Relaxed structures: F-43m AlP(110) on P42/mnm NiF2(110)

3 cells of AlP(110) on 3 of NiF2(110), with [1-1-2] along [1-10]; the film is strained by −2.4% and −3.1% in the plane and +1.8% along its normal. The learned potential PET-MAD placed the film on the substrate, for up to three pairs of terminations. DFT then relaxed up to 6 Å on each side of the interface, with the rest of the substrate held and the rest of the film rigid, and the same atoms of each slab alone.

The interface (30 Al, 72 F, 36 Ni and 30 P atoms), relaxed in r2SCAN+rVV10:
168
Lattice="0 6.5315 0 -9.1733 0 0 0 0 51.2" pbc="T T F"
F -6.116 0.001 6.528
F -3.058 0.001 6.528
F -0.001 0.001 6.528
Ni -7.645 -0.001 7.666
Ni -4.587 -0.001 7.666
Ni -1.529 -0.001 7.666
F -7.645 2.036 7.712
F -4.587 2.036 7.712
F -1.53 2.036 7.712
F -7.645 4.495 7.708
F -4.587 4.495 7.708
F -1.529 4.495 7.708
Ni -6.116 3.266 7.919
Ni -3.058 3.266 7.919
Ni 0 3.266 7.919
F -6.115 6.53 9.069
F -3.057 6.53 9.069
F 0.001 6.53 9.069
F -6.116 3.268 9.824
F -3.058 3.268 9.824
F 0 3.268 9.824
Ni -6.115 6.53 11.04
Ni -3.057 6.53 11.04
Ni 0.001 6.53 11.04
F -7.643 1.293 11.07
F -4.586 1.293 11.07
F -1.528 1.293 11.07
Ni -7.644 3.265 11.115
Ni -4.587 3.265 11.115
Ni -1.529 3.265 11.115
F -7.643 5.236 11.076
F -4.586 5.236 11.076
F -1.528 5.236 11.076
F -6.115 3.266 12.359
F -3.058 3.266 12.359
F 0 3.266 12.359
F -6.115 0 13.048
F -3.058 0 13.048
F 0 0 13.048
Ni -7.644 0 14.337
Ni -4.587 0 14.337
Ni -1.529 0 14.337
F -7.644 1.977 14.337
F -4.587 1.977 14.337
F -1.529 1.977 14.337
Ni -6.115 3.266 14.337
Ni -3.058 3.266 14.337
Ni 0 3.266 14.337
F -7.644 4.554 14.337
F -4.587 4.554 14.337
F -1.529 4.554 14.337
F -6.115 0 15.625
F -3.058 0 15.625
F 0 0 15.625
F -6.115 3.266 16.314
F -3.058 3.266 16.314
F 0 3.266 16.314
Ni -6.115 0 17.602
Ni -3.058 0 17.602
Ni 0 0 17.602
F -7.644 1.288 17.602
F -4.587 1.288 17.602
F -1.529 1.288 17.602
Ni -7.644 3.266 17.602
Ni -4.587 3.266 17.602
Ni -1.529 3.266 17.602
F -7.644 5.243 17.602
F -4.587 5.243 17.602
F -1.529 5.243 17.602
F -6.115 3.266 18.891
F -3.058 3.266 18.891
F 0 3.266 18.891
F -6.115 0 19.58
F -3.058 0 19.58
F 0 0 19.58
Ni -4.604 0.003 20.84
Ni -7.643 0.008 20.909
Ni -1.508 0.009 20.854
F -7.633 1.993 20.905
F -4.59 1.986 20.866
F -1.534 1.993 20.869
Ni -6.103 3.275 20.899
Ni -3.066 3.269 20.879
Ni 0 3.277 20.86
F -7.634 4.557 20.888
F -4.583 4.554 20.855
F -1.54 4.555 20.877
F -3.065 0.021 22.07
F -0.011 0.023 22.178
F -6.087 6.518 22.171
F -0.021 3.324 22.831
F -6.022 3.285 22.93
F -3.122 3.261 22.901
Ni -3.033 0.092 23.975
F -7.579 1.304 23.993
F -1.531 1.439 23.967
F -7.697 5.249 24.037
F -4.632 1.258 24.147
Ni -7.629 3.284 24.053
Ni -1.589 3.4 24.106
F -4.476 5.191 24.067
F -1.515 5.356 24.058
Ni -6.102 6.384 24.207
Ni -9.172 0.15 24.258
Ni -4.518 3.21 24.357
F -9.159 3.729 25.36
F -6.315 2.769 25.605
F -2.868 0.211 25.881
P -3.045 3.442 26.394
P -9.055 0.993 26.598
P -5.958 5.892 26.594
Al -6.782 1.507 26.84
Al -0.73 3.128 26.861
Al -3.685 5.656 26.941
Al -3.666 2.416 28.543
Al -6.756 4.75 28.529
Al -0.597 0.134 28.645
P -9.084 4.438 28.637
P -5.974 2.558 28.728
P -2.909 0.225 28.823
P -9.039 1.258 30.61
Al -6.718 1.382 30.637
P -2.942 3.466 30.578
P -6.036 5.691 30.6
Al -0.612 3.467 30.656
Al -3.711 5.665 30.696
P -2.933 0.225 32.603
Al -0.613 0.254 32.604
P -5.99 2.402 32.603
Al -3.67 2.431 32.604
P -9.048 4.58 32.603
Al -6.728 4.608 32.604
P -9.048 1.314 34.569
Al -6.728 1.342 34.57
P -2.933 3.491 34.569
Al -0.613 3.519 34.57
P -5.99 5.668 34.569
Al -3.67 5.697 34.57
P -2.933 0.225 36.536
Al -0.613 0.254 36.537
P -5.99 2.402 36.536
Al -3.67 2.431 36.537
P -9.048 4.58 36.536
Al -6.728 4.608 36.537
P -9.048 1.314 38.502
Al -6.728 1.342 38.503
P -2.933 3.491 38.502
Al -0.613 3.519 38.503
P -5.99 5.668 38.502
Al -3.67 5.697 38.503
Al -0.622 0.238 40.44
Al -3.68 2.415 40.44
Al -6.737 4.592 40.44
P -2.947 0.203 40.487
P -6.005 2.381 40.487
P -9.063 4.558 40.487
P -9.049 1.315 42.4
P -2.934 3.492 42.4
P -5.991 5.669 42.4
Al -6.724 1.349 42.519
Al -0.609 3.526 42.519
Al -3.666 5.704 42.519
Al -3.909 2.096 43.964
Al -6.967 4.273 43.964
Al -0.851 6.451 43.964
P -3.032 0.089 44.6
P -6.09 2.266 44.6
P -9.148 4.443 44.6

The strained slab of F-43m AlP(110) alone (30 Al and 30 P atoms), relaxed in r2SCAN+rVV10:
60
Lattice="0 6.5315 0 -9.1733 0 0 0 0 32" pbc="T T F"
P -9.107 1.219 6.93
P -2.992 3.396 6.93
P -6.049 5.573 6.93
Al -6.917 1.061 7.56
Al -0.802 3.238 7.559
Al -3.859 5.416 7.559
Al -0.565 0.31 9.017
Al -3.623 2.488 9.017
Al -6.681 4.665 9.017
P -2.892 0.272 9.14
P -5.95 2.449 9.14
P -9.008 4.626 9.14
P -9.026 1.333 11.055
Al -6.697 1.373 11.105
P -2.911 3.51 11.055
Al -0.581 3.55 11.105
P -5.968 5.687 11.055
Al -3.639 5.728 11.105
P -2.894 0.269 13.051
Al -0.574 0.297 13.052
P -5.952 2.446 13.051
Al -3.631 2.474 13.052
P -9.009 4.623 13.051
Al -6.689 4.651 13.052
P -9.009 1.357 15.017
Al -6.689 1.386 15.018
P -2.894 3.534 15.017
Al -0.574 3.563 15.018
P -5.952 5.711 15.017
Al -3.631 5.74 15.018
P -2.894 0.269 16.983
Al -0.574 0.297 16.984
P -5.952 2.446 16.983
Al -3.631 2.474 16.984
P -9.009 4.623 16.983
Al -6.689 4.651 16.984
P -9.009 1.357 18.95
P -2.894 3.534 18.95
P -5.952 5.711 18.95
Al -6.689 1.386 18.951
Al -0.574 3.563 18.951
Al -3.631 5.74 18.951
P -2.909 0.247 20.935
Al -0.583 0.281 20.887
P -5.966 2.424 20.935
Al -3.641 2.458 20.887
P -9.024 4.601 20.935
Al -6.699 4.636 20.887
P -9.011 1.358 22.847
P -2.895 3.535 22.847
P -5.953 5.713 22.847
Al -6.686 1.393 22.966
Al -0.57 3.57 22.966
Al -3.628 5.747 22.966
Al -3.871 2.14 24.412
Al -6.928 4.317 24.412
Al -0.813 6.494 24.412
P -2.994 0.132 25.047
P -6.051 2.309 25.047
P -9.109 4.487 25.047
